Relaxed structures from a DFT study of Co(CH2CHCH)(CO)3 adsorbed on Co/Si-terminated CoSi(100) precovered with 3.8 CO per nm²

They can include metastable forms and reference structures, such as a clean host or a free molecule. Learned potentials proposed many of the starting structures, and made any amorphous part.

A slab (C12Co65H4O9Si64), relaxed in rev-vdW-DF2 with the first 64 atoms held:
154
Lattice="12.4992 0 0 0 12.4992 0 0 0 25" pbc="T T F"
Co 0 2.219 6
Co 6.25 2.219 6
Co 3.125 5.344 6
Co 9.374 5.344 6
Co 0 8.469 6
Co 6.25 8.469 6
Co 3.125 11.594 6
Co 9.374 11.594 6
Si 0.983 0 6.055
Si 7.232 0 6.055
Si 4.107 3.125 6.055
Si 10.357 3.125 6.055
Si 0.983 6.25 6.055
Si 7.232 6.25 6.055
Si 4.107 9.374 6.055
Si 10.357 9.374 6.055
Si 4.687 0.58 6.874
Si 10.937 0.58 6.874
Co 2.468 1.562 6.929
Co 8.718 1.562 6.929
Si 1.562 3.704 6.874
Si 7.812 3.704 6.874
Co 5.593 4.687 6.929
Co 11.842 4.687 6.929
Si 4.687 6.829 6.874
Si 10.937 6.829 6.874
Co 2.468 7.812 6.929
Co 8.718 7.812 6.929
Si 1.562 9.954 6.874
Si 7.812 9.954 6.874
Co 5.593 10.937 6.929
Co 11.842 10.937 6.929
Co 4.687 2.468 8.21
Co 10.937 2.468 8.21
Co 1.562 5.593 8.21
Co 7.812 5.593 8.21
Co 4.687 8.718 8.21
Co 10.937 8.718 8.21
Co 1.562 11.842 8.21
Co 7.812 11.842 8.21
Si 0.58 1.562 8.264
Si 6.829 1.562 8.264
Si 3.704 4.687 8.264
Si 9.954 4.687 8.264
Si 0.58 7.812 8.264
Si 6.829 7.812 8.264
Si 3.704 10.937 8.264
Si 9.954 10.937 8.264
Co 5.344 0 9.139
Co 11.594 0 9.139
Si 3.125 0.983 9.084
Si 9.374 0.983 9.084
Co 2.219 3.125 9.139
Co 8.469 3.125 9.139
Si 0 4.107 9.084
Si 6.25 4.107 9.084
Co 5.344 6.25 9.139
Co 11.594 6.25 9.139
Si 3.125 7.232 9.084
Si 9.374 7.232 9.084
Co 2.219 9.374 9.139
Co 8.469 9.374 9.139
Si 0 10.357 9.084
Si 6.25 10.357 9.084
Co 0.013 2.226 10.415
Co 6.269 2.215 10.417
Co 3.147 5.342 10.421
Co 9.395 5.343 10.417
Co 0.013 8.472 10.421
Co 6.236 8.463 10.443
Co 3.139 11.591 10.42
Co 9.385 11.595 10.416
Si 0.985 0.012 10.476
Si 7.239 0.003 10.491
Si 4.118 3.129 10.484
Si 10.366 3.133 10.488
Si 0.991 6.26 10.487
Si 7.236 6.251 10.485
Si 4.098 9.357 10.524
Si 10.36 9.383 10.485
Si 4.707 0.567 11.283
Si 10.95 0.57 11.29
Co 2.464 1.575 11.332
Co 8.717 1.567 11.344
Si 1.578 3.692 11.288
Si 7.836 3.69 11.28
Co 5.597 4.695 11.342
Co 11.847 4.697 11.349
Si 4.694 6.809 11.347
Si 10.955 6.818 11.287
Co 8.702 7.815 11.331
Si 1.566 9.94 11.303
Si 7.82 9.941 11.29
Co 11.829 10.946 11.342
Co 2.472 7.803 11.357
Co 5.587 10.926 11.354
Co 4.729 2.43 12.593
Co 10.981 2.441 12.599
Co 1.609 5.564 12.596
Co 7.862 5.551 12.59
Co 10.972 8.689 12.586
Co 7.852 11.806 12.601
Co 1.589 11.857 12.571
Co 4.706 8.655 12.713
Si 3.731 4.613 12.827
Si 6.839 7.726 12.839
Si 3.712 10.92 12.805
Si 0.594 1.502 12.867
Si 6.854 1.473 12.867
Si 9.977 4.612 12.866
Si 0.587 7.775 12.859
Si 9.97 10.866 12.866
Si 3.195 0.881 13.42
Si 9.45 0.875 13.43
Si 6.336 3.946 13.396
Si 0.081 4.007 13.431
Si 9.447 7.136 13.402
Si 0.067 10.28 13.44
Si 3.113 7.109 13.487
Co 2.199 9.401 13.525
Si 6.313 10.251 13.456
Co 2.239 2.987 13.573
Co 8.491 2.986 13.563
Co 11.604 6.11 13.569
Co 8.481 9.241 13.557
Co 5.359 12.37 13.561
Co 11.605 12.376 13.564
Co 5.44 6.041 13.68
C 2.566 10.027 15.223
C 11.748 0.04 15.308
C 5.467 0.074 15.302
C 2.335 3.044 15.322
C 8.579 3.151 15.305
C 11.567 6.181 15.322
C 4.102 6.3 15.304
Co 3.536 8.269 15.341
C 8.688 9.428 15.291
C 6.556 6.538 15.433
H 3.312 5.56 15.495
H 6.572 7.625 15.487
H 7.518 6.057 15.621
C 5.377 5.822 15.712
O 2.415 10.914 15.984
H 5.441 4.811 16.135
C 4.838 9.052 16.302
O 11.843 0.176 16.45
O 5.55 0.252 16.44
O 8.862 9.579 16.423
O 2.405 3.092 16.476
O 8.631 3.295 16.451
O 11.494 6.218 16.474
C 2.39 7.786 16.574
O 5.601 9.544 17.012
O 1.668 7.441 17.401

A slab (C12Co65H4O9Si64), relaxed in rev-vdW-DF2 with the first 64 atoms held:
154
Lattice="12.4992 0 0 0 12.4992 0 0 0 25" pbc="T T F"
Co 0 2.219 6
Co 6.25 2.219 6
Co 3.125 5.344 6
Co 9.374 5.344 6
Co 0 8.469 6
Co 6.25 8.469 6
Co 3.125 11.594 6
Co 9.374 11.594 6
Si 0.983 0 6.055
Si 7.232 0 6.055
Si 4.107 3.125 6.055
Si 10.357 3.125 6.055
Si 0.983 6.25 6.055
Si 7.232 6.25 6.055
Si 4.107 9.374 6.055
Si 10.357 9.374 6.055
Si 4.687 0.58 6.874
Si 10.937 0.58 6.874
Co 2.468 1.562 6.929
Co 8.718 1.562 6.929
Si 1.562 3.704 6.874
Si 7.812 3.704 6.874
Co 5.593 4.687 6.929
Co 11.842 4.687 6.929
Si 4.687 6.829 6.874
Si 10.937 6.829 6.874
Co 2.468 7.812 6.929
Co 8.718 7.812 6.929
Si 1.562 9.954 6.874
Si 7.812 9.954 6.874
Co 5.593 10.937 6.929
Co 11.842 10.937 6.929
Co 4.687 2.468 8.21
Co 10.937 2.468 8.21
Co 1.562 5.593 8.21
Co 7.812 5.593 8.21
Co 4.687 8.718 8.21
Co 10.937 8.718 8.21
Co 1.562 11.842 8.21
Co 7.812 11.842 8.21
Si 0.58 1.562 8.264
Si 6.829 1.562 8.264
Si 3.704 4.687 8.264
Si 9.954 4.687 8.264
Si 0.58 7.812 8.264
Si 6.829 7.812 8.264
Si 3.704 10.937 8.264
Si 9.954 10.937 8.264
Co 5.344 0 9.139
Co 11.594 0 9.139
Si 3.125 0.983 9.084
Si 9.374 0.983 9.084
Co 2.219 3.125 9.139
Co 8.469 3.125 9.139
Si 0 4.107 9.084
Si 6.25 4.107 9.084
Co 5.344 6.25 9.139
Co 11.594 6.25 9.139
Si 3.125 7.232 9.084
Si 9.374 7.232 9.084
Co 2.219 9.374 9.139
Co 8.469 9.374 9.139
Si 0 10.357 9.084
Si 6.25 10.357 9.084
Co 0.013 2.226 10.415
Co 6.269 2.215 10.417
Co 3.147 5.342 10.421
Co 9.395 5.343 10.417
Co 0.013 8.472 10.421
Co 6.236 8.463 10.443
Co 3.139 11.591 10.42
Co 9.385 11.595 10.416
Si 0.985 0.012 10.476
Si 7.239 0.003 10.491
Si 4.118 3.129 10.484
Si 10.367 3.133 10.488
Si 0.992 6.26 10.487
Si 7.236 6.251 10.485
Si 4.099 9.357 10.524
Si 10.361 9.383 10.485
Si 4.707 0.567 11.283
Si 10.95 0.57 11.29
Co 2.464 1.575 11.332
Co 8.717 1.567 11.344
Si 1.577 3.692 11.288
Si 7.836 3.69 11.28
Co 5.597 4.695 11.342
Co 11.847 4.697 11.349
Si 4.695 6.809 11.347
Si 10.955 6.818 11.287
Co 8.702 7.815 11.331
Si 1.566 9.94 11.303
Si 7.82 9.941 11.291
Co 11.829 10.946 11.342
Co 2.472 7.802 11.356
Co 5.587 10.926 11.354
Co 4.729 2.43 12.593
Co 10.981 2.441 12.599
Co 1.609 5.564 12.595
Co 7.862 5.551 12.59
Co 10.972 8.689 12.586
Co 7.852 11.806 12.601
Co 1.59 11.857 12.571
Co 4.707 8.655 12.713
Si 3.731 4.613 12.827
Si 6.839 7.726 12.839
Si 3.713 10.92 12.805
Si 0.594 1.502 12.868
Si 6.854 1.473 12.867
Si 9.977 4.612 12.867
Si 0.588 7.776 12.858
Si 9.97 10.866 12.866
Si 3.195 0.881 13.42
Si 9.45 0.875 13.43
Si 6.336 3.945 13.395
Si 0.081 4.007 13.431
Si 9.448 7.135 13.402
Si 0.067 10.28 13.44
Si 3.113 7.11 13.488
Co 2.199 9.401 13.525
Si 6.313 10.252 13.456
Co 2.239 2.987 13.573
Co 8.491 2.986 13.563
Co 11.605 6.111 13.568
Co 8.482 9.241 13.558
Co 5.359 12.37 13.561
Co 11.605 12.376 13.564
Co 5.44 6.04 13.68
C 2.566 10.026 15.224
C 11.747 0.039 15.308
C 5.467 0.077 15.302
C 2.336 3.044 15.322
C 8.581 3.152 15.304
C 11.578 6.19 15.321
C 4.102 6.3 15.303
Co 3.54 8.27 15.341
C 8.69 9.427 15.291
C 6.557 6.533 15.434
H 3.311 5.562 15.494
H 6.577 7.619 15.488
H 7.517 6.048 15.622
C 5.376 5.819 15.712
O 2.413 10.912 15.985
H 5.437 4.808 16.134
C 4.847 9.057 16.292
O 5.55 0.258 16.439
O 8.867 9.577 16.422
O 11.842 0.175 16.45
O 2.406 3.092 16.476
O 8.635 3.297 16.451
O 11.515 6.235 16.473
C 2.405 7.791 16.584
O 5.613 9.551 16.996
O 1.692 7.448 17.42
